Relaxed structures from a DFT study of interstitial O near the interface of orthorhombic HfO2(100) on amorphous SiO2

They can include metastable forms and reference structures, such as a clean host or a free molecule. Learned potentials proposed many of the starting structures, and made any amorphous part.

A periodic cell (Hf50O175Si37, charge -2), relaxed in r2SCAN:
262
Lattice="11.2608 0 0 0.0512 11.2991 0 0 0 25.829" pbc="T T T"
O 9.632 8.005 0.006
O 11.161 10.258 0.028
O 6.701 1.104 0.129
O 2.853 6.036 0.173
O 4.917 7.677 0.214
O 9.254 1.922 0.294
O 0.308 6.768 0.349
O 7.217 8.855 0.267
O 4.843 4.152 0.446
O 2.438 10.937 0.391
Hf 2.415 1.855 0.926
Hf 9.069 4.126 0.93
Hf 1.074 4.949 0.902
Hf 3.531 9.309 1.069
Hf 11.252 8.604 1.166
Hf 6.803 10.714 1.228
Hf 5.888 2.8 1.348
Hf 4.612 5.905 1.264
Hf 10.428 0.63 1.41
Hf 8.198 7.398 1.396
O 8.754 10.704 1.736
O 4.233 1.596 1.784
O 10.862 3.691 1.827
O 6.551 6.187 1.865
O 1.842 8.433 1.904
O 0.951 1.103 2.448
O 7.687 3.332 2.417
O 2.026 3.416 2.424
O 5.342 10.068 2.403
O 9.907 7.912 2.546
O 8.864 5.601 2.567
O 4.153 7.904 2.639
O 6.481 1.028 2.712
O 3.273 5.583 2.685
O 10.999 10.205 2.665
O 0.743 6.1 2.961
O 7.493 8.61 3.01
O 3.028 10.68 3.027
O 9.771 1.621 3.113
O 5.314 3.953 3.066
Hf 4.61 0.521 3.591
Hf 0.276 2.849 3.593
Hf 7.037 5.1 3.632
Hf 2.421 7.302 3.604
Hf 9.247 9.666 3.698
Hf 7.93 1.818 4.005
Hf 3.433 4.06 4.01
Hf 10.279 6.283 3.999
Hf 5.638 8.565 3.952
Hf 1.266 10.846 3.966
O 3.479 1.956 4.454
O 10.3 4.217 4.508
O 5.802 6.497 4.473
O 1.249 8.751 4.501
O 8.065 11.054 4.516
O 0.51 1.293 5.013
O 9.536 8.081 5.041
O 5.047 10.321 5.015
O 7.28 3.563 5.053
O 2.739 5.809 5.12
O 1.674 3.539 5.209
O 8.441 5.809 5.195
O 3.928 8.054 5.235
O 10.676 10.344 5.243
O 6.152 1.299 5.295
O 4.652 4.244 5.729
O 0.167 6.505 5.73
O 6.917 8.788 5.689
O 2.449 11.039 5.721
O 9.124 2.016 5.758
Hf 2.299 1.795 6.262
Hf 9.075 4.075 6.275
Hf 4.56 6.327 6.264
Hf 0.077 8.601 6.251
Hf 6.829 10.857 6.263
Hf 10.328 0.629 6.596
Hf 5.844 2.869 6.649
Hf 1.364 5.113 6.648
Hf 8.092 7.397 6.579
Hf 3.642 9.64 6.599
O 6.407 6.188 7.097
O 1.917 8.508 7.122
O 8.645 10.773 7.149
O 4.117 1.72 7.173
O 10.901 3.943 7.157
O 0.839 1.125 7.579
O 9.872 7.921 7.625
O 5.403 10.197 7.638
O 7.621 3.419 7.701
O 3.155 5.633 7.681
O 8.759 5.656 7.818
O 4.274 7.934 7.826
O 11.002 10.168 7.798
O 6.51 1.148 7.932
O 1.992 3.368 7.907
O 0.77 6.221 8.346
O 7.507 8.509 8.327
O 9.746 1.722 8.419
O 5.247 3.921 8.418
O 3.074 10.761 8.367
Hf 4.735 0.635 8.937
Hf 0.193 2.864 8.93
Hf 6.935 5.187 8.896
Hf 2.507 7.395 8.864
Hf 9.195 9.692 8.86
Hf 1.226 10.774 9.136
Hf 10.177 6.39 9.176
Hf 7.909 1.906 9.33
Hf 3.42 4.017 9.333
Hf 5.686 8.661 9.275
O 1.198 8.714 9.634
O 5.68 6.56 9.659
O 10.284 4.311 9.823
O 8.212 11.192 9.911
O 3.513 1.939 9.958
O 0.627 1.21 10.088
O 2.715 5.803 10.234
O 9.569 8.129 10.213
O 5.13 10.421 10.233
O 10.664 10.334 10.338
O 7.284 3.689 10.384
O 8.387 5.937 10.379
O 3.874 8.155 10.483
O 6.152 1.441 10.577
O 1.599 3.515 10.6
O 6.97 8.899 10.944
O 4.638 4.281 11.025
O 11.255 6.519 11.02
O 9.109 2.174 11.141
O 2.243 10.802 11.093
Hf 4.441 6.375 11.413
Hf 0.136 8.625 11.435
Hf 2.17 1.544 11.498
Hf 9.018 4.241 11.493
Hf 6.717 10.913 11.635
Hf 9.98 0.393 11.676
Hf 8.219 7.522 11.834
Hf 1.225 5.226 11.853
Hf 5.896 3.031 12.086
O 6.361 6.319 12.123
O 1.848 8.187 12.239
Hf 3.355 9.477 12.283
O 10.811 3.936 12.54
O 8.45 11.011 12.543
O 0.306 1.456 12.593
O 3.018 5.766 12.798
O 3.497 0.967 12.901
O 9.876 8.153 12.864
O 10.984 10.267 12.915
O 8.761 5.769 12.967
O 6.102 1.245 13.081
O 4.612 7.711 13.119
O 5.201 10.332 13.051
O 1.903 3.251 13.239
O 7.463 3.769 13.186
Si 0.291 2.821 13.453
O 4.54 3.393 13.543
Si 6.088 7.179 13.544
O 7.279 8.222 13.523
Si 4.808 0.49 13.753
O 0.818 5.821 13.761
Si 10.349 9.231 14.027
Si 7.808 5.107 14.139
O 2.731 9.836 14.125
Si 2.304 6.093 14.3
Si 3.172 3.472 14.369
O 6.457 5.955 14.58
O 0.382 8.629 14.751
O 11.052 2.566 14.905
O 2.908 4.853 15.149
O 2.618 7.414 15.131
O 9.241 9.583 15.133
Si 1.927 8.894 15.165
O 4.776 0.665 15.367
O 2.86 2.299 15.429
O 8.681 4.919 15.462
O 0.372 0.219 16.102
Si 10.978 1.671 16.289
Si 4.106 1.816 16.349
O 9.499 7.291 16.318
O 5.026 3.159 16.489
O 9.401 1.576 16.568
Si 9.261 8.883 16.636
Si 9.391 5.73 16.704
O 1.893 9.474 16.661
O 10.773 4.964 17.042
O 7.455 3.061 17.286
Si 0.681 10.385 17.296
O 0.511 2.577 17.366
O 7.836 9.084 17.413
O 10.564 9.472 17.377
Si 6.021 3.589 17.717
O 3.66 1.381 17.836
Si 8.595 2.059 17.913
Si 10.976 3.756 18.142
O 6.071 5.179 18.099
O 8.596 5.625 18.084
O 7.821 0.941 18.73
O 9.593 3.129 18.681
O 1.14 11.036 18.657
Si 7.12 8.969 18.916
O 5.465 2.818 19.018
Si 7.294 5.841 18.982
O 10.105 0.441 19.061
O 5.474 9.098 19.152
Si 4.207 1.858 19.31
O 7.263 7.4 19.314
O 0.611 4.298 19.353
O 1.237 6.876 19.644
O 7.839 10 19.874
Si 8.734 0.096 20.012
Si 11.27 10.923 20.043
O 4.676 0.559 20.108
O 0.382 9.286 20.071
Si 1.108 5.433 20.347
O 3.03 8.729 20.283
O 3.246 2.679 20.354
O 7.424 5.062 20.395
Si 1.48 8.259 20.488
Si 4.626 8.818 20.521
O 2.567 5.102 20.936
O 0.98 0.469 21.07
O 8.073 1.172 21.114
O 9.932 10.747 21.077
O 5.031 4.411 21.172
O 5.108 7.458 21.294
Si 3.532 3.916 21.385
Si 4.676 0.202 21.685
Si 6.535 4.648 21.672
O 0.132 5.535 21.65
O 4.956 9.913 21.681
O 1.172 7.902 22.071
Si 7.28 1.712 22.331
O 3.271 0.543 22.369
O 7.126 3.325 22.352
Si 1.663 0.675 22.464
O 5.814 1.021 22.489
O 6.448 5.825 22.798
Si 0.452 6.643 22.786
Si 5.408 7.065 22.825
O 3.376 3.675 22.999
O 1.369 2.136 23.151
O 4.046 6.726 23.635
O 1.276 10.895 23.636
O 8.099 1.44 23.737
O 10.355 6.81 23.661
O 6.126 8.255 23.704
O 1.562 6.194 23.881
Si 2.513 2.837 24.077
Si 2.78 6.963 24.632
O 3.333 1.763 24.958
Si 7.897 1.944 25.214
Si 10.134 6.455 25.23
O 2.601 8.486 25.17
Si 5.85 8.704 25.204
Si 1.15 11.092 25.2
O 1.875 3.582 25.457
O 10.621 4.79 25.477
O 7.404 3.441 25.619
O 5.182 10.127 25.614
O 0.589 1.256 25.755
O 8.593 5.907 25.794

A periodic cell (Hf50O175Si37, charge -1, net moment 1 μB), relaxed in r2SCAN:
262
Lattice="11.2608 0 0 0.0512 11.2991 0 0 0 25.829" pbc="T T T"
O 11.13 10.286 0.014
O 6.689 1.139 0.082
O 2.857 6.066 0.131
O 9.236 1.934 0.239
O 4.896 7.713 0.21
O 0.318 6.793 0.308
O 7.211 8.895 0.298
O 4.84 4.185 0.419
O 2.419 10.965 0.377
Hf 2.404 1.875 0.935
Hf 9.061 4.13 0.898
Hf 1.073 4.98 0.905
Hf 11.246 8.623 1.144
Hf 3.522 9.347 1.083
Hf 6.792 10.773 1.213
Hf 5.888 2.825 1.306
Hf 4.601 5.927 1.252
Hf 10.397 0.666 1.394
Hf 8.196 7.412 1.378
O 8.737 10.737 1.731
O 4.227 1.621 1.775
O 10.859 3.699 1.803
O 6.542 6.217 1.845
O 1.831 8.454 1.895
O 0.932 1.122 2.432
O 2.016 3.429 2.42
O 7.673 3.356 2.392
O 5.344 10.089 2.395
O 8.855 5.618 2.549
O 9.904 7.932 2.52
O 3.235 5.6 2.649
O 4.14 7.926 2.638
O 10.985 10.227 2.646
O 6.47 1.061 2.692
O 0.724 6.117 2.934
O 5.299 3.995 3.035
O 7.498 8.604 3.019
O 3.018 10.702 3
O 9.755 1.651 3.096
Hf 4.603 0.543 3.579
Hf 0.262 2.869 3.581
Hf 7.027 5.122 3.609
Hf 2.409 7.32 3.594
Hf 9.233 9.684 3.681
Hf 5.637 8.582 3.941
Hf 1.251 10.865 3.946
Hf 7.916 1.842 3.991
Hf 3.426 4.08 3.989
Hf 10.263 6.302 3.983
O 3.472 1.978 4.442
O 10.289 4.238 4.496
O 5.79 6.513 4.462
O 1.242 8.772 4.488
O 8.054 11.076 4.503
O 0.498 1.311 4.996
O 7.267 3.584 5.035
O 9.53 8.098 5.026
O 5.037 10.339 5.001
O 2.733 5.824 5.099
O 1.664 3.558 5.2
O 8.429 5.83 5.185
O 3.92 8.071 5.232
O 10.665 10.363 5.23
O 6.139 1.319 5.283
O 9.112 2.037 5.747
O 4.642 4.262 5.716
O 0.163 6.523 5.712
O 6.907 8.809 5.684
O 2.441 11.059 5.703
Hf 2.288 1.813 6.246
Hf 4.549 6.343 6.25
Hf 0.067 8.618 6.234
Hf 6.816 10.875 6.249
Hf 9.062 4.095 6.261
Hf 10.315 0.647 6.579
Hf 5.829 2.889 6.635
Hf 1.353 5.13 6.633
Hf 8.081 7.415 6.564
Hf 3.63 9.658 6.583
O 10.887 3.965 7.148
O 6.392 6.212 7.094
O 1.904 8.528 7.115
O 8.631 10.795 7.144
O 4.104 1.743 7.164
O 0.823 1.145 7.564
O 9.858 7.941 7.613
O 5.388 10.217 7.622
O 7.605 3.439 7.69
O 3.141 5.652 7.669
O 8.742 5.675 7.81
O 4.26 7.956 7.829
O 10.991 10.184 7.786
O 6.497 1.166 7.931
O 1.978 3.387 7.906
O 0.758 6.242 8.335
O 7.493 8.531 8.324
O 9.732 1.742 8.414
O 5.232 3.942 8.413
O 3.062 10.785 8.358
Hf 9.183 9.711 8.844
Hf 4.72 0.652 8.921
Hf 0.176 2.883 8.918
Hf 6.916 5.206 8.883
Hf 2.495 7.41 8.85
Hf 1.213 10.792 9.117
Hf 10.163 6.405 9.158
Hf 7.894 1.927 9.32
Hf 3.406 4.033 9.327
Hf 5.674 8.678 9.265
O 1.197 8.733 9.63
O 5.663 6.578 9.664
O 10.262 4.33 9.808
O 8.218 11.216 9.925
O 3.507 1.954 9.962
O 0.628 1.227 10.073
O 2.707 5.822 10.232
O 9.552 8.145 10.203
O 5.135 10.441 10.211
O 10.655 10.352 10.323
O 7.265 3.707 10.38
O 8.37 5.956 10.377
O 3.858 8.177 10.508
O 6.146 1.456 10.586
O 1.589 3.536 10.607
O 6.958 8.915 10.947
O 4.622 4.293 11.031
O 11.248 6.54 10.999
O 9.097 2.199 11.138
O 2.234 10.809 11.098
Hf 4.431 6.388 11.415
Hf 0.117 8.642 11.403
Hf 2.157 1.553 11.486
Hf 8.998 4.263 11.478
Hf 6.695 10.926 11.63
Hf 9.942 0.409 11.654
Hf 1.217 5.258 11.841
Hf 8.198 7.533 11.823
Hf 5.881 3.039 12.08
O 6.349 6.333 12.13
O 1.802 8.199 12.273
Hf 3.315 9.473 12.295
O 10.805 3.976 12.5
O 0.281 1.474 12.579
O 8.428 11.033 12.553
O 2.999 5.793 12.809
O 9.875 8.139 12.849
O 3.454 0.985 12.925
O 10.96 10.276 12.901
O 8.747 5.777 12.982
O 5.16 10.335 13.032
O 6.062 1.251 13.098
O 4.592 7.714 13.144
O 7.445 3.774 13.194
O 1.881 3.264 13.261
Si 0.265 2.854 13.405
Si 6.075 7.192 13.549
O 7.267 8.233 13.525
O 4.534 3.418 13.552
Si 4.768 0.484 13.749
O 0.797 5.836 13.767
Si 10.322 9.234 13.989
Si 7.786 5.113 14.141
O 2.708 9.839 14.172
Si 2.279 6.114 14.309
Si 3.166 3.499 14.365
O 6.446 5.971 14.591
O 10.928 2.627 14.84
O 0.326 8.682 14.81
O 9.176 9.546 15.078
O 2.9 4.877 15.156
O 2.551 7.425 15.189
Si 1.886 8.912 15.197
O 4.716 0.596 15.375
O 2.888 2.341 15.452
O 8.632 4.911 15.498
O 0.409 0.266 15.926
Si 11.054 1.734 16.193
Si 4.093 1.763 16.359
O 9.438 7.281 16.44
O 5.161 2.979 16.558
Si 9.164 8.885 16.576
O 9.556 1.475 16.716
Si 9.356 5.693 16.745
O 1.786 9.517 16.72
O 10.781 4.974 17.026
Si 0.525 10.457 17.142
O 0.651 2.648 17.216
O 7.726 9.118 17.317
O 10.404 9.61 17.347
O 7.566 2.845 17.523
O 3.553 1.369 17.842
Si 6.086 3.341 17.847
Si 8.813 1.999 18.067
Si 11.145 3.784 18.087
O 8.621 5.444 18.148
O 6.098 4.909 18.237
O 0.651 0.078 18.473
O 9.882 3.012 18.757
Si 7.127 8.819 18.822
O 8.308 0.703 18.87
Si 7.304 5.67 19.037
O 7.1 7.244 19.048
O 5.525 2.49 19.088
O 0.82 4.354 19.25
O 5.581 9.208 19.209
Si 4.118 1.752 19.341
O 1.445 6.907 19.643
O 8.138 9.56 19.828
O 0.726 9.359 19.916
Si 0.403 10.923 20.005
O 4.364 0.383 20.118
Si 8.589 11.077 20.196
Si 1.261 5.448 20.323
O 3.278 2.685 20.392
O 3.201 8.779 20.45
O 7.5 5.143 20.543
Si 1.679 8.245 20.527
O 10.168 11.118 20.49
Si 4.809 8.902 20.623
O 8.196 2.389 20.891
O 2.691 5.116 20.96
O 1.261 0.431 21.056
O 5.145 4.378 21.168
O 5.297 7.519 21.318
Si 3.645 3.916 21.42
O 7.744 0.199 21.502
O 0.216 5.566 21.569
Si 4.731 0.252 21.708
Si 6.603 4.655 21.815
O 5.205 9.996 21.753
O 1.097 7.977 22.03
O 5.734 1.382 22.226
Si 7.374 1.742 22.169
Si 1.804 0.669 22.546
O 3.378 0.411 22.557
O 7.156 3.406 22.62
Si 0.457 6.656 22.749
O 6.437 5.85 22.91
Si 5.46 7.119 22.874
O 3.454 3.717 23.032
O 1.48 2.155 23.117
O 10.357 6.793 23.615
O 4.034 6.853 23.585
O 1.216 10.922 23.628
O 8.093 1.416 23.667
O 6.179 8.3 23.746
O 1.59 6.251 23.819
Si 2.578 2.883 24.103
Si 2.781 7.024 24.619
O 3.366 1.795 24.983
Si 7.882 1.969 25.126
Si 10.136 6.465 25.205
O 2.571 8.536 25.166
Si 5.849 8.745 25.233
Si 1.123 11.117 25.209
O 1.886 3.612 25.451
O 10.63 4.809 25.461
O 7.402 3.461 25.59
O 5.168 10.165 25.618
O 0.581 1.29 25.735
O 8.596 5.921 25.774
O 9.632 8.017 25.797

A periodic cell (Hf50O175Si37, charge -1, net moment 1 μB), relaxed in r2SCAN:
262
Lattice="11.2608 0 0 0.0512 11.2991 0 0 0 25.829" pbc="T T T"
O 9.647 7.981 0.009
O 2.868 6.026 0.098
O 11.163 10.229 0.067
O 6.694 1.108 0.151
O 4.952 7.666 0.229
O 9.26 1.924 0.318
O 0.355 6.777 0.291
O 7.25 8.864 0.297
O 4.84 4.146 0.431
O 2.452 10.934 0.409
Hf 2.404 1.851 0.942
Hf 9.075 4.129 0.948
Hf 1.096 4.966 0.925
Hf 3.557 9.303 1.068
Hf 11.251 8.569 1.194
Hf 6.801 10.714 1.246
Hf 4.602 5.894 1.257
Hf 10.421 0.618 1.436
Hf 5.874 2.803 1.356
Hf 8.196 7.381 1.4
O 4.222 1.601 1.794
O 10.87 3.704 1.837
O 8.748 10.714 1.758
O 6.546 6.174 1.861
O 1.863 8.429 1.877
O 7.67 3.329 2.422
O 2.018 3.4 2.432
O 5.322 10.062 2.394
O 0.942 1.096 2.458
O 3.203 5.574 2.63
O 8.857 5.593 2.573
O 4.157 7.885 2.641
O 9.886 7.906 2.555
O 6.465 1.025 2.726
O 10.992 10.194 2.682
O 0.715 6.131 2.938
O 7.482 8.609 3.014
O 3.02 10.679 3.043
O 9.765 1.629 3.122
O 5.289 3.984 3.051
Hf 4.593 0.522 3.603
Hf 0.263 2.849 3.603
Hf 7.026 5.103 3.635
Hf 2.417 7.309 3.6
Hf 9.233 9.665 3.709
Hf 7.918 1.819 4.013
Hf 3.416 4.067 4
Hf 10.265 6.285 4.01
Hf 5.632 8.564 3.956
Hf 1.258 10.846 3.977
O 3.474 1.969 4.46
O 10.293 4.224 4.514
O 5.79 6.498 4.474
O 1.24 8.749 4.495
O 8.058 11.058 4.525
O 0.501 1.295 5.021
O 9.526 8.081 5.047
O 5.043 10.322 5.016
O 7.264 3.565 5.053
O 2.734 5.812 5.098
O 1.663 3.546 5.209
O 8.427 5.813 5.197
O 3.917 8.058 5.238
O 6.142 1.302 5.305
O 10.667 10.345 5.252
O 4.639 4.249 5.726
O 0.164 6.509 5.727
O 6.909 8.792 5.691
O 2.444 11.047 5.728
O 9.114 2.023 5.763
Hf 2.289 1.804 6.266
Hf 9.062 4.079 6.279
Hf 4.548 6.329 6.262
Hf 0.069 8.605 6.254
Hf 6.818 10.861 6.269
Hf 10.319 0.635 6.599
Hf 1.354 5.117 6.646
Hf 8.08 7.402 6.582
Hf 3.634 9.645 6.601
Hf 5.828 2.876 6.651
O 6.391 6.198 7.101
O 1.908 8.516 7.123
O 4.106 1.728 7.178
O 10.892 3.952 7.157
O 8.634 10.783 7.156
O 0.828 1.133 7.583
O 9.861 7.93 7.624
O 5.391 10.204 7.641
O 7.605 3.426 7.703
O 3.14 5.642 7.676
O 8.743 5.664 7.815
O 4.262 7.943 7.836
O 10.994 10.173 7.8
O 6.497 1.154 7.943
O 1.982 3.376 7.91
O 0.761 6.232 8.343
O 7.493 8.518 8.332
O 9.735 1.731 8.423
O 5.231 3.932 8.422
O 3.066 10.769 8.373
Hf 4.722 0.642 8.94
Hf 0.18 2.874 8.931
Hf 6.916 5.198 8.893
Hf 2.497 7.403 8.862
Hf 9.184 9.703 8.859
Hf 1.216 10.784 9.133
Hf 10.165 6.399 9.166
Hf 7.895 1.918 9.331
Hf 3.407 4.024 9.337
Hf 5.673 8.67 9.28
O 1.197 8.725 9.637
O 5.663 6.568 9.671
O 10.26 4.324 9.805
O 8.214 11.207 9.929
O 3.506 1.947 9.969
O 0.624 1.219 10.088
O 2.709 5.816 10.238
O 9.553 8.138 10.21
O 5.129 10.433 10.233
O 10.655 10.344 10.33
O 7.262 3.7 10.386
O 8.368 5.951 10.373
O 3.861 8.169 10.51
O 6.144 1.45 10.594
O 1.587 3.531 10.6
O 4.618 4.287 11.041
O 11.248 6.535 11.004
O 6.957 8.912 10.951
O 9.099 2.194 11.139
O 2.237 10.805 11.108
Hf 4.429 6.384 11.425
Hf 0.12 8.636 11.417
Hf 2.162 1.547 11.497
Hf 9 4.258 11.475
Hf 6.698 10.922 11.645
Hf 9.952 0.407 11.658
Hf 1.223 5.257 11.841
Hf 8.198 7.529 11.824
Hf 5.881 3.038 12.091
O 6.347 6.326 12.136
O 1.812 8.195 12.27
Hf 3.324 9.474 12.31
O 10.813 3.975 12.481
O 0.286 1.473 12.585
O 8.434 11.032 12.553
O 3 5.794 12.817
O 9.863 8.153 12.849
O 3.466 0.982 12.929
O 10.965 10.279 12.898
O 8.752 5.777 12.962
O 6.077 1.253 13.101
O 4.597 7.715 13.15
O 5.17 10.34 13.06
O 1.895 3.265 13.24
O 7.452 3.774 13.191
Si 0.277 2.863 13.395
O 7.268 8.23 13.526
O 4.532 3.407 13.568
Si 6.078 7.188 13.556
Si 4.782 0.497 13.763
O 0.791 5.831 13.761
Si 10.306 9.252 13.992
Si 7.8 5.115 14.129
O 2.699 9.837 14.169
Si 2.269 6.111 14.314
Si 3.157 3.49 14.374
O 6.46 5.965 14.594
O 10.971 2.673 14.837
O 0.309 8.676 14.793
O 9.153 9.596 15.061
O 2.883 4.869 15.16
O 2.536 7.426 15.185
Si 1.865 8.913 15.193
O 4.746 0.654 15.386
O 2.85 2.322 15.452
O 8.684 4.923 15.455
O 0.357 0.27 15.897
Si 11.029 1.745 16.174
O 9.425 7.329 16.346
Si 4.082 1.802 16.366
O 5.035 3.12 16.534
O 9.485 1.559 16.583
Si 9.124 8.922 16.559
Si 9.381 5.752 16.685
O 1.761 9.53 16.699
O 10.803 5.05 17.012
Si 0.502 10.47 17.139
O 0.581 2.66 17.232
O 7.468 3.005 17.335
O 7.691 9.124 17.318
O 10.368 9.627 17.33
Si 6.022 3.534 17.758
O 3.643 1.362 17.867
Si 8.696 2.117 17.881
Si 11.076 3.822 18.063
O 6.068 5.116 18.138
O 8.598 5.547 18.062
O 0.598 0.121 18.42
O 9.715 3.144 18.634
O 8.129 0.878 18.71
Si 7.043 8.937 18.836
Si 7.31 5.812 18.967
O 5.52 2.709 19.052
O 7.301 7.385 19.206
O 5.419 9.007 19.155
Si 4.213 1.808 19.347
O 0.717 4.323 19.283
O 1.309 6.891 19.617
O 0.895 9.466 19.715
O 7.718 9.998 19.794
Si 8.674 0.021 20.032
Si 0.198 10.971 19.962
O 4.645 0.495 20.15
O 10.196 0.947 20.083
Si 1.19 5.442 20.316
O 3.266 2.645 20.387
O 7.455 5.091 20.402
Si 1.571 8.264 20.458
O 10.002 10.283 20.507
O 3.162 8.547 20.56
Si 4.754 8.729 20.622
O 2.653 5.104 20.893
O 1.127 0.281 21.12
O 5.091 4.32 21.213
O 7.977 0.719 21.319
O 5.36 7.397 21.34
Si 3.566 3.898 21.405
O 0.198 5.543 21.604
Si 4.716 0.143 21.733
Si 6.606 4.577 21.67
O 5.134 9.879 21.714
O 0.872 8.048 21.931
O 7.287 3.213 22.173
Si 7.274 1.616 22.387
O 3.323 0.381 22.467
Si 1.734 0.579 22.54
O 5.751 1.089 22.541
Si 0.408 6.707 22.72
O 6.526 5.682 22.867
Si 5.544 6.976 22.885
O 3.346 3.689 23.01
O 1.42 2.066 23.139
O 4.132 6.709 23.624
O 10.335 6.767 23.638
O 1.617 6.367 23.732
O 1.248 10.836 23.682
O 8.099 1.416 23.783
O 6.258 8.163 23.762
Si 2.512 2.827 24.096
Si 2.837 6.994 24.588
O 3.342 1.766 24.975
O 2.693 8.511 25.138
Si 10.146 6.441 25.224
Si 5.896 8.682 25.225
Si 1.148 11.063 25.249
Si 7.898 1.944 25.256
O 1.854 3.575 25.455
O 10.636 4.792 25.494
O 7.406 3.444 25.622
O 5.22 10.112 25.593
O 0.584 1.235 25.764
O 8.598 5.896 25.793
